Relaxed structures from a DFT study of iPr-amd adsorbed on Al-terminated θ-CuAl2(001)

They can include metastable forms and reference structures, such as a clean host or a free molecule. Learned potentials proposed many of the starting structures, and made any amorphous part.

A slab (Al80C8Cu30H17N2), relaxed in rev-vdW-DF2 with the first 60 atoms held:
137
Lattice="13.5152 0 0 0 13.5152 0 0 0 25" pbc="T T F"
Al 2.275 0.068 6
Al 5.474 0.428 6
Al 13.447 2.275 6
Al 3.131 2.635 6
Al 7.681 2.771 6
Al 10.88 3.131 6
Al 5.338 4.978 6
Al 8.537 5.338 6
Al 13.087 5.474 6
Al 2.771 5.834 6
Al 10.744 7.681 6
Al 0.428 8.041 6
Al 4.978 8.177 6
Al 8.177 8.537 6
Al 2.635 10.384 6
Al 5.834 10.744 6
Al 10.384 10.88 6
Al 0.068 11.24 6
Al 8.041 13.087 6
Al 11.24 13.447 6
Cu 0 0 7.218
Cu 9.461 1.352 7.218
Cu 5.406 2.703 7.218
Cu 1.352 4.055 7.218
Cu 10.812 5.406 7.218
Cu 6.758 6.758 7.218
Cu 2.703 8.109 7.218
Cu 12.164 9.461 7.218
Cu 8.109 10.812 7.218
Cu 4.055 12.164 7.218
Al 3.987 0.924 8.435
Al 7.186 1.284 8.435
Al 11.736 1.419 8.435
Al 1.419 1.779 8.435
Al 9.393 3.627 8.435
Al 12.591 3.987 8.435
Al 3.627 4.122 8.435
Al 6.826 4.482 8.435
Al 1.284 6.33 8.435
Al 4.482 6.69 8.435
Al 9.033 6.826 8.435
Al 12.232 7.186 8.435
Al 6.69 9.033 8.435
Al 9.889 9.393 8.435
Al 0.924 9.529 8.435
Al 4.122 9.889 8.435
Al 12.096 11.736 8.435
Al 1.779 12.096 8.435
Al 6.33 12.232 8.435
Al 9.529 12.591 8.435
Cu 0 0 9.653
Cu 9.461 1.352 9.653
Cu 5.406 2.703 9.653
Cu 1.352 4.055 9.653
Cu 10.812 5.406 9.653
Cu 6.758 6.758 9.653
Cu 2.703 8.109 9.653
Cu 12.164 9.461 9.653
Cu 8.109 10.812 9.653
Cu 4.055 12.164 9.653
Al 2.298 0.072 10.775
Al 5.46 0.413 10.848
Al 3.139 2.595 10.779
Al 7.677 2.771 10.815
Al 10.919 3.121 10.797
Al 5.324 4.972 10.807
Al 8.529 5.305 10.804
Al 13.097 5.478 10.807
Al 2.789 5.819 10.807
Al 10.727 7.692 10.813
Al 0.413 8.021 10.814
Al 4.98 8.211 10.782
Al 8.195 8.535 10.806
Al 2.609 10.399 10.798
Al 5.832 10.763 10.848
Al 10.375 10.899 10.817
Al 0.079 11.243 10.822
Al 7.987 13.094 10.767
Al 11.236 13.427 10.805
Al 13.466 2.265 10.858
Cu 0.015 0.008 12.133
Cu 9.474 1.357 12.104
Cu 5.386 2.646 12.148
Cu 1.373 4.003 12.141
Cu 10.812 5.407 12.117
Cu 6.759 6.729 12.115
Cu 2.672 8.092 12.114
Cu 12.159 9.473 12.135
Cu 4.076 12.153 12.117
Cu 8.05 10.832 12.157
Al 7.191 1.121 12.988
Al 1.749 1.647 13.003
Al 3.665 4.179 13.048
Al 6.578 9.008 13.006
Al 11.748 1.462 13.082
Al 9.357 3.638 13.074
Al 12.581 3.949 13.086
Al 6.86 4.438 13.075
Al 1.236 6.3 13.078
Al 4.473 6.675 13.079
Al 9.045 6.873 13.07
Al 12.278 7.171 13.075
Al 9.861 9.365 13.082
Al 0.948 9.622 13.064
Al 4.098 9.857 13.071
Al 12.014 11.777 13.074
Al 1.81 12.112 13.109
Al 9.51 12.6 13.078
Al 4.272 0.722 13.442
Al 6.258 12.14 13.376
H 7.022 10.36 15.124
H 3.792 2.367 15.192
N 4.694 0.539 15.337
N 5.971 12.097 15.313
H 6.087 2.784 15.92
C 4.18 1.755 16.034
C 6.685 10.974 15.983
H 8.591 12.02 15.994
C 5.309 13.05 15.989
H 4.867 9.819 16.283
H 2.225 0.886 16.415
C 5.279 2.625 16.652
C 7.99 11.393 16.672
C 5.812 10.024 16.81
C 2.95 1.54 16.924
H 4.86 3.61 16.91
H 6.342 9.066 16.924
H 8.579 10.494 16.91
H 2.462 2.512 17.097
C 5.199 12.966 17.493
H 5.725 2.206 17.565
H 7.844 11.952 17.607
H 5.579 10.395 17.816
H 4.275 12.425 17.751
H 3.181 1.106 17.905
H 6.038 12.433 17.94
H 5.142 0.437 17.953

A slab (Al80C8Cu30H17N2), relaxed in rev-vdW-DF2 with the first 60 atoms held:
137
Lattice="13.5152 0 0 0 13.5152 0 0 0 25" pbc="T T F"
Al 2.275 0.068 6
Al 5.474 0.428 6
Al 13.447 2.275 6
Al 3.131 2.635 6
Al 7.681 2.771 6
Al 10.88 3.131 6
Al 5.338 4.978 6
Al 8.537 5.338 6
Al 13.087 5.474 6
Al 2.771 5.834 6
Al 10.744 7.681 6
Al 0.428 8.041 6
Al 4.978 8.177 6
Al 8.177 8.537 6
Al 2.635 10.384 6
Al 5.834 10.744 6
Al 10.384 10.88 6
Al 0.068 11.24 6
Al 8.041 13.087 6
Al 11.24 13.447 6
Cu 0 0 7.218
Cu 9.461 1.352 7.218
Cu 5.406 2.703 7.218
Cu 1.352 4.055 7.218
Cu 10.812 5.406 7.218
Cu 6.758 6.758 7.218
Cu 2.703 8.109 7.218
Cu 12.164 9.461 7.218
Cu 8.109 10.812 7.218
Cu 4.055 12.164 7.218
Al 3.987 0.924 8.435
Al 7.186 1.284 8.435
Al 11.736 1.419 8.435
Al 1.419 1.779 8.435
Al 9.393 3.627 8.435
Al 12.591 3.987 8.435
Al 3.627 4.122 8.435
Al 6.826 4.482 8.435
Al 1.284 6.33 8.435
Al 4.482 6.69 8.435
Al 9.033 6.826 8.435
Al 12.232 7.186 8.435
Al 6.69 9.033 8.435
Al 9.889 9.393 8.435
Al 0.924 9.529 8.435
Al 4.122 9.889 8.435
Al 12.096 11.736 8.435
Al 1.779 12.096 8.435
Al 6.33 12.232 8.435
Al 9.529 12.591 8.435
Cu 0 0 9.653
Cu 9.461 1.352 9.653
Cu 5.406 2.703 9.653
Cu 1.352 4.055 9.653
Cu 10.812 5.406 9.653
Cu 6.758 6.758 9.653
Cu 2.703 8.109 9.653
Cu 12.164 9.461 9.653
Cu 8.109 10.812 9.653
Cu 4.055 12.164 9.653
Al 2.286 0.085 10.813
Al 5.494 0.436 10.816
Al 13.416 2.283 10.805
Al 3.129 2.617 10.806
Al 7.687 2.825 10.767
Al 10.883 3.134 10.813
Al 5.356 4.981 10.844
Al 8.522 5.354 10.848
Al 13.083 5.488 10.806
Al 2.804 5.831 10.783
Al 10.703 7.673 10.777
Al 0.413 8.023 10.806
Al 4.993 8.205 10.797
Al 8.181 8.515 10.774
Al 2.615 10.399 10.814
Al 5.838 10.734 10.822
Al 0.072 11.231 10.807
Al 8.022 13.092 10.807
Al 11.231 13.409 10.797
Al 10.375 10.862 10.858
Cu 0.001 0.001 12.117
Cu 9.466 1.338 12.105
Cu 1.324 4.053 12.116
Cu 10.755 5.427 12.145
Cu 6.746 6.739 12.118
Cu 2.686 8.14 12.115
Cu 12.111 9.44 12.141
Cu 8.12 10.796 12.134
Cu 4.067 12.168 12.134
Cu 5.427 2.76 12.154
Al 9.229 3.624 12.98
Al 3.605 4.229 13.009
Al 12.29 7.147 13.043
Al 9.755 9.055 13.002
Al 3.961 0.95 13.083
Al 7.193 1.302 13.081
Al 11.748 1.456 13.074
Al 1.469 1.767 13.071
Al 12.546 3.956 13.076
Al 1.27 6.338 13.079
Al 4.45 6.71 13.065
Al 6.705 9.004 13.109
Al 0.893 9.576 13.078
Al 4.216 9.865 13.064
Al 12.06 11.746 13.087
Al 1.766 12.049 13.075
Al 6.372 12.312 13.074
Al 9.573 12.58 13.083
Al 6.721 4.562 13.371
Al 8.825 6.538 13.449
H 5.036 3.672 15.125
H 10.557 6.873 15.147
N 6.734 4.785 15.314
N 8.698 6.049 15.338
C 5.62 4.057 15.985
C 7.746 5.357 15.988
C 9.935 6.548 16.008
H 10.828 4.566 16.096
H 4.36 5.822 16.11
H 6.784 2.227 16.201
H 9.171 8.568 16.226
C 4.642 4.964 16.739
C 10.795 5.485 16.702
C 6.018 2.791 16.756
H 11.825 5.865 16.786
C 9.731 7.831 16.822
H 5.134 2.143 16.854
H 3.725 4.397 16.966
H 10.712 8.267 17.065
C 7.859 5.153 17.48
H 8.385 4.208 17.683
H 10.455 5.229 17.713
H 5.034 5.35 17.691
H 6.396 2.989 17.767
H 9.193 7.676 17.767
H 6.877 5.093 17.951
H 8.414 5.96 17.958

A slab (Al80C8Cu30H17N2), relaxed in rev-vdW-DF2 with the first 60 atoms held:
137
Lattice="13.5152 0 0 0 13.5152 0 0 0 25" pbc="T T F"
Al 2.275 0.068 6
Al 5.474 0.428 6
Al 13.447 2.275 6
Al 3.131 2.635 6
Al 7.681 2.771 6
Al 10.88 3.131 6
Al 5.338 4.978 6
Al 8.537 5.338 6
Al 13.087 5.474 6
Al 2.771 5.834 6
Al 10.744 7.681 6
Al 0.428 8.041 6
Al 4.978 8.177 6
Al 8.177 8.537 6
Al 2.635 10.384 6
Al 5.834 10.744 6
Al 10.384 10.88 6
Al 0.068 11.24 6
Al 8.041 13.087 6
Al 11.24 13.447 6
Cu 0 0 7.218
Cu 9.461 1.352 7.218
Cu 5.406 2.703 7.218
Cu 1.352 4.055 7.218
Cu 10.812 5.406 7.218
Cu 6.758 6.758 7.218
Cu 2.703 8.109 7.218
Cu 12.164 9.461 7.218
Cu 8.109 10.812 7.218
Cu 4.055 12.164 7.218
Al 3.987 0.924 8.435
Al 7.186 1.284 8.435
Al 11.736 1.419 8.435
Al 1.419 1.779 8.435
Al 9.393 3.627 8.435
Al 12.591 3.987 8.435
Al 3.627 4.122 8.435
Al 6.826 4.482 8.435
Al 1.284 6.33 8.435
Al 4.482 6.69 8.435
Al 9.033 6.826 8.435
Al 12.232 7.186 8.435
Al 6.69 9.033 8.435
Al 9.889 9.393 8.435
Al 0.924 9.529 8.435
Al 4.122 9.889 8.435
Al 12.096 11.736 8.435
Al 1.779 12.096 8.435
Al 6.33 12.232 8.435
Al 9.529 12.591 8.435
Cu 0 0 9.653
Cu 9.461 1.352 9.653
Cu 5.406 2.703 9.653
Cu 1.352 4.055 9.653
Cu 10.812 5.406 9.653
Cu 6.758 6.758 9.653
Cu 2.703 8.109 9.653
Cu 12.164 9.461 9.653
Cu 8.109 10.812 9.653
Cu 4.055 12.164 9.653
Al 7.993 13.108 10.745
Al 2.282 0.097 10.799
Al 5.47 0.434 10.831
Al 13.411 2.267 10.774
Al 3.114 2.632 10.812
Al 7.698 2.808 10.797
Al 10.89 3.119 10.785
Al 5.33 4.986 10.822
Al 2.773 5.824 10.829
Al 10.731 7.7 10.778
Al 0.411 7.994 10.78
Al 4.992 8.189 10.819
Al 8.209 8.542 10.785
Al 2.595 10.394 10.819
Al 5.833 10.723 10.817
Al 0.03 11.249 10.838
Al 8.554 5.355 10.873
Al 13.067 5.452 10.866
Al 10.403 10.894 10.883
Al 11.248 13.424 10.883
Cu 9.508 1.365 12.116
Cu 5.398 2.704 12.13
Cu 1.304 4.056 12.141
Cu 6.804 6.763 12.148
Cu 2.707 8.099 12.129
Cu 12.176 9.487 12.078
Cu 8.134 10.783 12.121
Cu 4.059 12.166 12.143
Cu -0.001 13.477 12.085
Cu 10.813 5.401 12.16
Al 12.473 3.647 13.039
Al 9.165 7.157 13.037
Al 9.465 12.617 12.967
Al 3.876 0.962 13.081
Al 7.201 1.27 13.066
Al 1.372 1.775 13.076
Al 9.38 3.616 13.113
Al 3.611 4.164 13.085
Al 6.894 4.451 13.086
Al 1.179 6.367 13.082
Al 4.493 6.635 13.081
Al 12.213 7.228 13.086
Al 6.692 9.037 13.108
Al 0.923 9.529 13.061
Al 4.199 9.86 13.077
Al 1.765 12.037 13.057
Al 6.372 12.294 13.055
Al 11.704 1.081 13.4
Al 10.07 9.682 13.398
Al 12.409 11.63 13.576
N 10.88 10.863 14.801
C 10.403 12.301 14.776
N 11.646 13.165 14.8
H 0.666 0.638 15.549
H 12.307 8.548 15.562
H 9.022 0.182 15.691
H 8.459 12.018 15.69
C 9.348 12.654 15.822
H 0.55 12.422 15.949
H 12.166 2.176 16.007
H 9.769 8.531 16.001
H 13.253 10.001 15.963
C 12.183 0.002 16.166
C 12.36 9.417 16.238
C 11.089 10.259 16.169
C 0.19 13.425 16.227
C 11.714 1.385 16.628
H 10.622 1.49 16.569
C 9.881 9.435 16.623
H 8.945 10.007 16.559
H 11.212 11.084 16.884
H 9.688 12.539 16.866
H 11.789 12.781 16.881
H 0.541 0.128 17.248
H 12.504 9.034 17.26
H 12.02 1.562 17.671
H 10.012 9.109 17.667

A slab (Al80C8Cu30H17N2), relaxed in rev-vdW-DF2 with the first 60 atoms held:
137
Lattice="13.5152 0 0 0 13.5152 0 0 0 25" pbc="T T F"
Al 2.275 0.068 6
Al 5.474 0.428 6
Al 13.447 2.275 6
Al 3.131 2.635 6
Al 7.681 2.771 6
Al 10.88 3.131 6
Al 5.338 4.978 6
Al 8.537 5.338 6
Al 13.087 5.474 6
Al 2.771 5.834 6
Al 10.744 7.681 6
Al 0.428 8.041 6
Al 4.978 8.177 6
Al 8.177 8.537 6
Al 2.635 10.384 6
Al 5.834 10.744 6
Al 10.384 10.88 6
Al 0.068 11.24 6
Al 8.041 13.087 6
Al 11.24 13.447 6
Cu 0 0 7.218
Cu 9.461 1.352 7.218
Cu 5.406 2.703 7.218
Cu 1.352 4.055 7.218
Cu 10.812 5.406 7.218
Cu 6.758 6.758 7.218
Cu 2.703 8.109 7.218
Cu 12.164 9.461 7.218
Cu 8.109 10.812 7.218
Cu 4.055 12.164 7.218
Al 3.987 0.924 8.435
Al 7.186 1.284 8.435
Al 11.736 1.419 8.435
Al 1.419 1.779 8.435
Al 9.393 3.627 8.435
Al 12.591 3.987 8.435
Al 3.627 4.122 8.435
Al 6.826 4.482 8.435
Al 1.284 6.33 8.435
Al 4.482 6.69 8.435
Al 9.033 6.826 8.435
Al 12.232 7.186 8.435
Al 6.69 9.033 8.435
Al 9.889 9.393 8.435
Al 0.924 9.529 8.435
Al 4.122 9.889 8.435
Al 12.096 11.736 8.435
Al 1.779 12.096 8.435
Al 6.33 12.232 8.435
Al 9.529 12.591 8.435
Cu 0 0 9.653
Cu 9.461 1.352 9.653
Cu 5.406 2.703 9.653
Cu 1.352 4.055 9.653
Cu 10.812 5.406 9.653
Cu 6.758 6.758 9.653
Cu 2.703 8.109 9.653
Cu 12.164 9.461 9.653
Cu 8.109 10.812 9.653
Cu 4.055 12.164 9.653
Al 5.814 10.709 10.745
Al 2.284 0.08 10.783
Al 3.146 2.596 10.784
Al 7.692 2.791 10.771
Al 10.946 3.12 10.777
Al 5.326 4.974 10.817
Al 8.537 5.329 10.822
Al 13.102 5.48 10.824
Al 2.788 5.814 10.815
Al 10.732 7.699 10.821
Al 0.417 8.039 10.821
Al 4.973 8.18 10.824
Al 8.197 8.538 10.817
Al 2.584 10.397 10.787
Al 10.37 10.914 10.786
Al 11.225 13.435 10.778
Al 5.48 0.418 10.925
Al 13.485 2.253 10.876
Al 0.038 11.259 10.882
Al 8.004 13.11 10.87
Cu 9.485 1.375 12.046
Cu 5.434 2.662 12.132
Cu 1.368 4.008 12.145
Cu 10.83 5.418 12.127
Cu 6.757 6.759 12.145
Cu 2.696 8.1 12.128
Cu 8.107 10.846 12.121
Cu 4.019 12.184 12.087
Cu 12.142 9.522 12.157
Cu 13.503 13.512 12.165
Al 1.766 1.651 13.039
Al 9.397 3.638 13.045
Al 11.71 1.422 13.104
Al 12.572 3.903 13.085
Al 3.651 4.099 13.087
Al 6.882 4.46 13.079
Al 1.241 6.314 13.082
Al 4.45 6.599 13.086
Al 9.064 6.9 13.086
Al 12.291 7.206 13.08
Al 6.613 9.062 13.052
Al 9.863 9.398 13.103
Al 0.943 9.59 13.092
Al 4.106 9.901 13.071
Al 11.704 11.89 13.056
Al 6.208 12.007 13.11
Al 1.777 12.075 13.101
Al 7.324 1.52 13.244
Al 9.141 12.785 13.378
Al 4.293 0.795 13.474
N 7.833 0.238 14.659
C 6.477 13.037 14.879
N 5.348 0.448 15.004
H 9.498 1.306 15.217
H 3.604 2.5 15.744
C 8.673 0.817 15.777
H 7.431 11.312 15.803
H 5.659 11.325 15.932
H 2.771 0.124 16.032
H 7.53 2.671 15.952
C 6.557 11.962 15.966
H 5.29 2.922 16.135
H 9.747 12.447 16.106
C 4.82 0.793 16.344
C 4.447 2.277 16.421
C 8.012 1.921 16.598
H 3.84 12.375 16.685
C 9.335 13.29 16.685
C 3.607 13.447 16.727
H 6.631 12.368 16.988
H 5.606 0.61 17.093
H 10.176 0.245 17.218
H 8.782 2.439 17.191
H 7.264 1.527 17.299
H 4.127 2.546 17.439
H 8.644 12.888 17.437
H 3.26 0.172 17.745
